Relaxed structures from a DFT study of S on O's site in HfZrO4 (Pc)

They can include metastable forms and reference structures, such as a clean host or a free molecule. Learned potentials proposed many of the starting structures, and made any amorphous part.

A periodic cell (Hf24O95SZr24, charge -1, net moment 1 μB), relaxed in DD-r2SCAN (20.5% exact exchange):
144
Lattice="-5.2573 -10.0683 5.0593 -5.2122 5.0342 -10.1186 5.2723 -5.0342 -10.1186" pbc="T T T"
Zr -0.108 -1.18 -17.695
O -1.364 -4.875 -16.489
O -1.335 0.181 -16.45
O -0.694 -2.214 -15.908
Hf 0.18 -3.945 -15.306
Hf -2.419 -6.22 -15.186
Hf -2.417 -1.174 -15.19
O -1.201 -4.914 -14.008
O -1.266 0.354 -13.968
O -3.799 -5.229 -13.931
O -3.853 -0.223 -13.943
O -4.515 -7.913 -13.35
O -1.891 -7.205 -13.366
O -2.023 -2.1 -13.385
O -4.565 -2.913 -13.346
S 0.515 -3.012 -13.041
Zr -0.097 -6.176 -12.671
Zr -2.736 -3.828 -12.676
Zr -2.732 -8.885 -12.638
Zr -5.355 -6.205 -12.642
Zr 2.683 -3.955 -12.605
Zr -2.777 1.155 -12.634
Zr -0.318 -0.86 -12.526
O -3.985 -10.271 -11.37
O -1.379 -9.889 -11.359
O 1.343 -5.318 -11.372
O -3.97 -5.214 -11.389
O -1.352 -4.839 -11.407
O -3.996 -0.184 -11.374
O 3.959 -4.897 -11.325
O -1.391 0.416 -11.206
O -3.298 -7.878 -10.829
O -5.905 -7.195 -10.801
O -0.673 -7.208 -10.84
O -3.29 -2.847 -10.828
O -5.926 -2.181 -10.817
O -3.351 2.225 -10.817
O 2.056 -2.938 -10.677
O -0.688 -2.046 -10.659
Hf 0.24 -3.82 -10.194
Hf -2.447 -11.249 -10.09
Hf -5.028 -8.895 -10.127
Hf 0.185 -8.901 -10.12
Hf -2.404 -6.186 -10.138
Hf 2.819 -6.235 -10.1
Hf -5.028 -3.871 -10.131
Hf -2.431 -1.157 -10.072
Hf -5.041 1.165 -10.107
O -3.822 -10.211 -8.854
O -3.801 -5.229 -8.871
O 1.419 -5.228 -8.872
O -6.414 -4.83 -8.859
O -1.178 -4.815 -8.898
O -3.817 -0.171 -8.855
O -6.441 0.182 -8.879
O -1.197 -9.894 -8.85
O 4.055 -4.854 -8.849
O -1.176 0.201 -8.78
O -1.901 -12.264 -8.302
O -4.544 -7.912 -8.275
O 0.693 -7.916 -8.307
O -1.91 -7.181 -8.319
O 3.319 -7.199 -8.289
O -4.526 -2.882 -8.32
O 0.699 -2.885 -8.299
O -7.163 -2.16 -8.307
O -4.543 2.142 -8.276
O -7.166 -7.147 -8.249
O -1.953 -2.125 -8.231
Zr -0.139 -11.253 -7.584
Zr -2.76 -8.879 -7.57
Zr 2.46 -8.895 -7.601
Zr -5.385 -6.211 -7.574
Zr -0.14 -6.193 -7.62
Zr -7.991 -3.868 -7.59
Zr -2.752 -3.865 -7.598
Zr 2.483 -3.859 -7.611
Zr -5.389 -1.204 -7.619
Zr -0.13 -1.192 -7.572
Zr -2.742 1.172 -7.57
O -3.986 -0.241 -6.358
O 1.238 -10.265 -6.324
O -3.974 -10.201 -6.261
O -1.372 -9.883 -6.314
O -9.22 -5.225 -6.312
O -3.988 -5.206 -6.325
O 1.252 -5.23 -6.342
O -6.613 -4.82 -6.311
O -1.365 -4.845 -6.341
O -1.379 0.193 -6.27
O -0.684 -12.255 -5.766
O -3.315 -7.856 -5.754
O 1.907 -7.9 -5.775
O -0.699 -7.204 -5.772
O -8.558 -2.879 -5.759
O 1.937 -2.868 -5.767
O -5.933 -2.18 -5.779
O -0.678 -2.189 -5.752
O -3.346 2.161 -5.753
O -5.897 -7.135 -5.697
O -3.307 -2.88 -5.745
Hf 0.174 -8.898 -5.064
Hf -7.667 -6.2 -5.057
Hf -2.431 -6.185 -5.061
Hf -5.055 -3.865 -5.054
Hf 0.198 -3.89 -5.076
Hf -2.416 -1.204 -5.058
Hf 0.206 -13.94 -5.04
Hf -2.437 -11.235 -5.04
Hf -5.039 -8.857 -4.991
O -3.81 -10.251 -3.765
O -1.204 -9.884 -3.799
O -9.06 -5.224 -3.791
O -3.832 -5.225 -3.798
O -6.445 -4.833 -3.783
O -1.217 -4.835 -3.812
O -3.777 -0.224 -3.839
O -1.137 0.139 -3.772
O 0.696 -2.898 -3.267
O -1.916 -12.211 -3.204
O -4.54 -7.904 -3.184
O -7.177 -7.192 -3.234
O -1.936 -7.188 -3.242
O -4.546 -2.87 -3.231
O -1.915 -2.165 -3.216
Zr -2.759 -8.894 -2.504
Zr -5.41 -6.205 -2.514
Zr -0.157 -6.216 -2.538
Zr -2.777 -3.859 -2.523
Zr -0.097 -1.226 -2.503
O -1.385 -9.882 -1.251
O -4.029 -5.236 -1.257
O -1.398 -4.862 -1.273
O -4.011 -10.263 -1.241
O -3.33 -7.9 -0.684
O -5.972 -7.218 -0.693
O -3.32 -2.91 -0.666
O -0.726 -2.21 -0.701
Hf -2.436 -11.258 0.022
Hf -5.061 -8.903 0.005
Hf -2.454 -6.201 -0.006
O -3.817 -10.262 1.267
O -3.85 -5.235 1.256
O -4.563 -7.92 1.826

A periodic cell (Hf24O95SZr24, charge +2), relaxed in r2SCAN:
144
Lattice="-5.2808 -10.1022 5.078 -5.2348 5.0511 -10.1561 5.2962 -5.0511 -10.1561" pbc="T T T"
Zr -0.087 -1.158 -17.753
O -1.347 -4.836 -16.506
O -1.391 0.185 -16.478
O -0.659 -2.132 -15.93
Hf -2.432 -6.211 -15.264
Hf 0.234 -3.82 -15.278
Hf -2.45 -1.181 -15.232
O -1.197 -4.785 -14.036
O -3.819 -0.188 -13.979
O -3.805 -5.25 -13.938
O -1.193 0.165 -13.947
O -1.845 -7.213 -13.519
O -4.461 -7.94 -13.388
O -4.548 -2.876 -13.412
O 0.724 -2.89 -13.419
O -1.921 -2.146 -13.391
Zr -0.088 -6.116 -12.908
Zr -2.665 -8.958 -12.811
Zr -5.376 -6.243 -12.699
Zr 2.534 -3.873 -12.684
Zr -2.776 -3.836 -12.702
Zr -0.114 -1.209 -12.662
Zr -2.778 1.176 -12.684
O 1.228 -5.29 -11.45
O -3.979 -10.067 -11.406
O -1.327 -10.002 -11.436
O -4.032 -5.226 -11.355
O 3.877 -4.871 -11.396
O -1.363 -4.798 -11.445
O -4.007 -0.208 -11.421
O -1.38 0.197 -11.413
O -2.538 -7.708 -10.959
S -0.872 -7.415 -10.853
O -5.827 -7.265 -10.867
O 1.945 -2.87 -10.876
O -5.93 -2.188 -10.906
O -3.349 2.193 -10.888
O -3.303 -2.896 -10.813
O -0.675 -2.166 -10.837
Hf 2.824 -6.252 -10.151
Hf 0.227 -3.867 -10.18
Hf -2.436 -1.167 -10.154
Hf -5.072 1.164 -10.161
Hf -2.415 -11.27 -10.138
Hf -5.18 -8.997 -10.075
Hf -5.107 -3.835 -10.119
Hf 0.376 -9.3 -10.043
Hf -2.531 -5.845 -9.993
O -3.821 -10.278 -8.886
O 1.419 -5.263 -8.913
O -6.449 -4.887 -8.877
O 4.082 -4.869 -8.879
O -1.202 -4.75 -8.869
O -3.812 -0.158 -8.906
O -6.45 0.187 -8.9
O -1.181 0.201 -8.894
O -1.169 -9.954 -8.849
O -3.886 -5.115 -8.764
O -4.492 -7.874 -8.449
O -7.149 -7.261 -8.355
O 0.73 -2.877 -8.352
O -7.137 -2.215 -8.358
O -1.926 -12.285 -8.329
O 0.714 -8.014 -8.292
O 3.35 -7.203 -8.318
O -1.984 -7.111 -8.253
O -4.544 -2.815 -8.333
O -1.93 -2.107 -8.305
O -4.563 2.187 -8.34
Zr -2.758 -8.889 -7.598
Zr 2.515 -8.9 -7.584
Zr -0.152 -6.274 -7.617
Zr -5.407 -6.234 -7.58
Zr -8.036 -3.881 -7.62
Zr 2.482 -3.882 -7.625
Zr -0.119 -1.17 -7.628
Zr -5.392 -1.146 -7.609
Zr -2.761 1.187 -7.638
Zr -0.138 -11.357 -7.531
Zr -2.765 -3.756 -7.51
O -3.998 -0.148 -6.351
O -4.023 -10.279 -6.339
O 1.23 -10.287 -6.307
O -1.406 -9.927 -6.314
O 1.228 -5.254 -6.35
O -9.303 -5.249 -6.325
O -4.04 -5.212 -6.287
O -6.672 -4.869 -6.333
O -1.39 -4.863 -6.33
O -1.369 0.219 -6.337
O -3.361 -7.896 -5.804
O 1.943 -7.928 -5.759
O -5.977 -7.254 -5.797
O -0.707 -7.245 -5.781
O -8.615 -2.858 -5.798
O 1.958 -2.878 -5.785
O -3.346 -2.819 -5.755
O -5.965 -2.157 -5.8
O -0.709 -2.196 -5.808
O -3.353 2.275 -5.843
O -0.714 -12.312 -5.749
Hf 0.194 -14 -5.06
Hf -2.455 -11.274 -5.058
Hf -5.081 -8.943 -5.078
Hf 0.172 -8.93 -5.064
Hf -7.717 -6.25 -5.101
Hf -2.46 -6.213 -5.079
Hf 0.188 -3.878 -5.095
Hf -5.09 -3.847 -5.068
Hf -2.403 -1.139 -5.087
O -3.81 -0.135 -3.867
O -3.827 -10.297 -3.814
O -1.204 -9.916 -3.802
O -9.09 -5.27 -3.817
O -3.845 -5.223 -3.788
O -6.462 -4.866 -3.828
O -1.219 -4.839 -3.825
O -1.183 0.179 -3.806
O -7.183 -7.22 -3.284
O -1.945 -7.213 -3.262
O 0.69 -2.89 -3.267
O -4.54 -2.837 -3.295
O -1.944 -2.154 -3.255
O -1.91 -12.282 -3.244
O -4.557 -7.965 -3.248
Zr -5.406 -6.278 -2.554
Zr -0.161 -6.204 -2.574
Zr -2.765 -8.932 -2.527
Zr -2.784 -3.858 -2.541
Zr -0.151 -1.196 -2.529
O -4.024 -10.319 -1.26
O -3.93 -5.387 -1.261
O -1.385 -4.851 -1.267
O -1.395 -9.941 -1.248
O -3.306 -7.978 -0.666
O -5.948 -7.245 -0.671
O -3.463 -2.906 -0.66
O -0.772 -2.216 -0.717
Hf -2.443 -11.291 0.005
Hf -5.068 -8.947 0.003
Hf -2.38 -6.29 -0.011
O -3.827 -10.328 1.267
O -3.776 -5.378 1.35
O -4.597 -7.98 1.852

A periodic cell (Hf24O95SZr24), relaxed in r2SCAN:
144
Lattice="-5.2808 -10.1022 5.078 -5.2348 5.0511 -10.1561 5.2962 -5.0511 -10.1561" pbc="T T T"
Zr -0.127 -1.213 -17.786
O -1.363 -4.866 -16.489
O -1.413 0.135 -16.483
O -0.69 -2.201 -15.917
Hf -2.409 -6.24 -15.231
Hf 0.213 -3.881 -15.221
Hf -2.462 -1.22 -15.219
O -3.809 -5.266 -13.968
O -1.18 -4.888 -13.966
O -3.834 -0.21 -13.957
O -1.258 0.139 -13.924
O -4.513 -7.959 -13.423
O -1.878 -7.252 -13.419
O -4.538 -2.903 -13.405
O 0.701 -2.935 -13.366
O -1.913 -2.19 -13.396
Zr -2.721 -9.012 -12.845
Zr -5.368 -6.262 -12.685
Zr -0.095 -6.232 -12.677
Zr -2.768 -3.877 -12.709
Zr 2.529 -3.863 -12.709
Zr -0.117 -1.208 -12.662
Zr -2.778 1.169 -12.682
O -4.049 -10.335 -11.461
O -1.325 -9.948 -11.497
O -3.962 -5.237 -11.392
O 1.316 -5.226 -11.418
O 3.909 -4.851 -11.417
O -1.284 -4.735 -11.425
O -4.011 -0.205 -11.408
O -1.374 0.195 -11.405
O -5.966 -7.297 -10.874
O 1.98 -2.837 -10.872
O -5.951 -2.193 -10.858
O -3.329 2.168 -10.859
O -0.573 -7.097 -10.788
O -3.294 -2.872 -10.836
O -0.649 -2.138 -10.791
S -3.101 -8.066 -10.56
Hf -2.447 -11.246 -10.186
Hf 0.2 -8.898 -10.179
Hf 2.841 -6.22 -10.159
Hf 0.287 -3.829 -10.161
Hf -5.072 1.163 -10.155
Hf -5.246 -9.053 -10.124
Hf -2.3 -5.912 -10.062
Hf -5.056 -3.864 -10.144
Hf -2.425 -1.162 -10.14
O -3.912 -10.394 -8.895
O -1.203 -9.899 -8.925
O 1.467 -5.226 -8.882
O -6.435 -4.875 -8.899
O 4.083 -4.858 -8.884
O -3.819 -0.183 -8.887
O -6.462 0.188 -8.891
O -1.179 0.21 -8.888
O -3.796 -5.184 -8.849
O -1.119 -4.743 -8.831
O -1.933 -12.25 -8.354
O 0.691 -7.953 -8.322
O -7.208 -7.221 -8.328
O 3.319 -7.228 -8.334
O -4.56 -2.866 -8.32
O 0.749 -2.854 -8.325
O -7.196 -2.162 -8.336
O -1.934 -2.123 -8.293
O -4.571 2.141 -8.322
O -4.672 -8.02 -8.221
O -1.926 -7.075 -8.17
Zr -2.81 -8.877 -7.704
Zr -0.15 -11.269 -7.643
Zr 2.487 -8.942 -7.625
Zr -5.398 -6.243 -7.598
Zr -0.112 -6.241 -7.575
Zr -8.031 -3.872 -7.623
Zr 2.5 -3.849 -7.61
Zr -5.405 -1.169 -7.611
Zr -0.13 -1.161 -7.62
Zr -2.766 1.191 -7.608
Zr -2.763 -3.813 -7.546
O -3.995 -10.284 -6.354
O -1.387 -9.871 -6.373
O -9.286 -5.243 -6.363
O -6.657 -4.872 -6.358
O 1.246 -10.315 -6.346
O -4.029 -5.228 -6.322
O 1.237 -5.232 -6.315
O -1.389 -4.842 -6.303
O -4.021 -0.19 -6.33
O -1.38 0.202 -6.333
O -0.691 -12.274 -5.803
O -3.327 -7.912 -5.792
O 1.919 -7.943 -5.79
O -5.965 -7.236 -5.765
O -8.587 -2.893 -5.766
O 1.929 -2.865 -5.768
O -5.967 -2.195 -5.793
O -0.703 -2.182 -5.784
O -3.34 2.185 -5.76
O -0.662 -7.211 -5.713
O -3.339 -2.85 -5.748
Hf 0.177 -13.982 -5.101
Hf -2.42 -11.236 -5.103
Hf -5.059 -8.935 -5.098
Hf 0.178 -8.949 -5.089
Hf -7.71 -6.254 -5.114
Hf -2.441 -6.236 -5.084
Hf -5.078 -3.877 -5.077
Hf 0.176 -3.875 -5.068
Hf -2.433 -1.153 -5.073
O -9.127 -5.3 -3.872
O -6.459 -4.896 -3.864
O -3.819 -10.295 -3.825
O -1.19 -9.92 -3.817
O -3.829 -5.248 -3.812
O -1.21 -4.854 -3.795
O -3.829 -0.2 -3.811
O -1.197 0.197 -3.815
O -1.906 -12.268 -3.271
O -4.562 -7.963 -3.258
O -7.216 -7.209 -3.253
O -1.941 -2.157 -3.251
O -1.943 -7.218 -3.245
O -4.577 -2.902 -3.234
O 0.684 -2.894 -3.244
Zr -2.774 -8.932 -2.538
Zr -5.392 -6.251 -2.546
Zr -0.16 -6.24 -2.543
Zr -2.777 -3.876 -2.539
Zr -0.15 -1.182 -2.54
O -4.027 -10.292 -1.263
O -1.38 -9.933 -1.261
O -4.024 -5.242 -1.263
O -1.398 -4.866 -1.253
O -3.346 -7.918 -0.71
O -5.987 -7.241 -0.707
O -3.33 -2.874 -0.696
O -0.709 -2.183 -0.697
Hf -2.454 -11.279 0.004
Hf -5.088 -8.919 -0.004
Hf -2.465 -6.224 -0.005
O -3.867 -5.236 1.246
O -3.845 -10.292 1.253
O -4.589 -7.935 1.822

A periodic cell (Hf24O95SZr24, charge -1, net moment 1 μB), relaxed in r2SCAN:
144
Lattice="-5.2808 -10.1022 5.078 -5.2348 5.0511 -10.1561 5.2962 -5.0511 -10.1561" pbc="T T T"
Zr -0.108 -1.187 -17.76
O -1.369 -4.894 -16.55
O -1.342 0.178 -16.5
O -0.701 -2.229 -15.961
Hf 0.185 -3.963 -15.37
Hf -2.428 -6.238 -15.244
Hf -2.42 -1.178 -15.232
O -1.206 -4.921 -14.063
O -3.813 -5.248 -13.981
O -3.87 -0.213 -13.997
O -1.27 0.367 -14.009
O -4.538 -7.943 -13.397
O -1.904 -7.223 -13.414
O -4.581 -2.918 -13.399
O -2.033 -2.056 -13.382
S 0.507 -3.026 -13.097
Zr -2.742 -8.914 -12.685
Zr -5.374 -6.225 -12.692
Zr -0.098 -6.192 -12.72
Zr 2.689 -3.967 -12.655
Zr -2.745 -3.832 -12.722
Zr -2.802 1.181 -12.69
Zr -0.271 -0.853 -12.595
O -4.005 -10.308 -11.404
O -1.387 -9.922 -11.397
O 1.348 -5.339 -11.409
O -3.987 -5.229 -11.429
O -1.357 -4.85 -11.444
O 3.975 -4.909 -11.364
O -4.018 -0.188 -11.42
O -1.415 0.363 -11.291
O -3.314 -7.903 -10.861
O -0.677 -7.236 -10.876
O -3.304 -2.859 -10.856
O -5.952 -2.192 -10.855
O -3.361 2.229 -10.85
O -5.931 -7.224 -10.84
O 2.063 -2.942 -10.719
O -0.68 -2.058 -10.694
Hf -5.049 -8.924 -10.166
Hf 0.189 -8.93 -10.158
Hf -2.411 -6.204 -10.179
Hf -5.052 -3.885 -10.17
Hf 0.244 -3.833 -10.231
Hf -2.453 -11.291 -10.13
Hf 2.836 -6.255 -10.141
Hf -2.438 -1.173 -10.113
Hf -5.062 1.165 -10.15
O -3.835 -10.257 -8.877
O -1.198 -9.922 -8.882
O -3.816 -5.254 -8.904
O 1.433 -5.248 -8.902
O 4.08 -4.867 -8.878
O -6.442 -4.839 -8.891
O -1.179 -4.829 -8.929
O -3.828 -0.178 -8.894
O -6.466 0.185 -8.913
O -1.179 0.205 -8.828
O -1.914 -12.298 -8.33
O -4.569 -7.949 -8.299
O 0.692 -7.946 -8.333
O -7.205 -7.164 -8.285
O -1.921 -7.199 -8.348
O 3.33 -7.22 -8.32
O -4.55 -2.898 -8.348
O 0.702 -2.9 -8.324
O -7.198 -2.167 -8.341
O -1.963 -2.131 -8.261
O -4.568 2.144 -8.308
Zr -5.414 -1.21 -7.652
Zr -0.137 -11.291 -7.615
Zr -2.761 -8.902 -7.597
Zr 2.474 -8.923 -7.63
Zr -5.412 -6.232 -7.606
Zr -0.136 -6.212 -7.649
Zr -8.025 -3.883 -7.619
Zr -2.764 -3.882 -7.629
Zr 2.498 -3.875 -7.636
Zr -0.129 -1.197 -7.606
Zr -2.756 1.175 -7.607
O 1.259 -5.25 -6.36
O -1.372 -4.861 -6.362
O -4.002 -0.247 -6.383
O 1.243 -10.298 -6.343
O -3.993 -10.239 -6.285
O -1.379 -9.917 -6.333
O -9.262 -5.247 -6.331
O -4.007 -5.229 -6.344
O -6.642 -4.841 -6.328
O -1.386 0.196 -6.299
O -0.682 -12.298 -5.781
O -3.33 -7.885 -5.767
O 1.922 -7.923 -5.783
O -0.703 -7.233 -5.792
O -8.594 -2.886 -5.777
O -3.321 -2.89 -5.764
O 1.945 -2.874 -5.784
O -5.96 -2.192 -5.799
O -0.681 -2.196 -5.774
O -3.361 2.17 -5.775
O -5.937 -7.184 -5.728
Hf 0.211 -13.988 -5.059
Hf -2.439 -11.277 -5.057
Hf 0.18 -8.928 -5.083
Hf -7.701 -6.221 -5.075
Hf -2.44 -6.206 -5.082
Hf -5.075 -3.877 -5.074
Hf 0.198 -3.903 -5.101
Hf -2.426 -1.206 -5.083
Hf -5.066 -8.891 -5.014
O -3.794 -0.227 -3.856
O -3.822 -10.29 -3.783
O -1.203 -9.914 -3.812
O -9.094 -5.245 -3.802
O -3.845 -5.247 -3.811
O -6.468 -4.848 -3.797
O -1.223 -4.846 -3.828
O -1.143 0.146 -3.791
O -1.948 -7.211 -3.256
O 0.684 -2.904 -3.281
O -1.926 -12.25 -3.216
O -4.567 -7.935 -3.206
O -7.211 -7.213 -3.245
O -4.572 -2.882 -3.242
O -1.932 -2.165 -3.228
Zr -0.158 -6.232 -2.552
Zr -2.771 -8.924 -2.52
Zr -5.432 -6.225 -2.525
Zr -2.79 -3.868 -2.535
Zr -0.103 -1.222 -2.517
O -1.394 -9.915 -1.254
O -4.05 -5.253 -1.257
O -1.409 -4.878 -1.277
O -4.031 -10.298 -1.246
O -3.347 -7.922 -0.69
O -5.998 -7.245 -0.692
O -3.335 -2.917 -0.664
O -0.728 -2.22 -0.702
Hf -2.446 -11.294 0.015
Hf -5.082 -8.934 0.001
Hf -2.464 -6.222 -0.01
O -3.834 -10.298 1.27
O -3.862 -5.256 1.263
O -4.586 -7.95 1.831
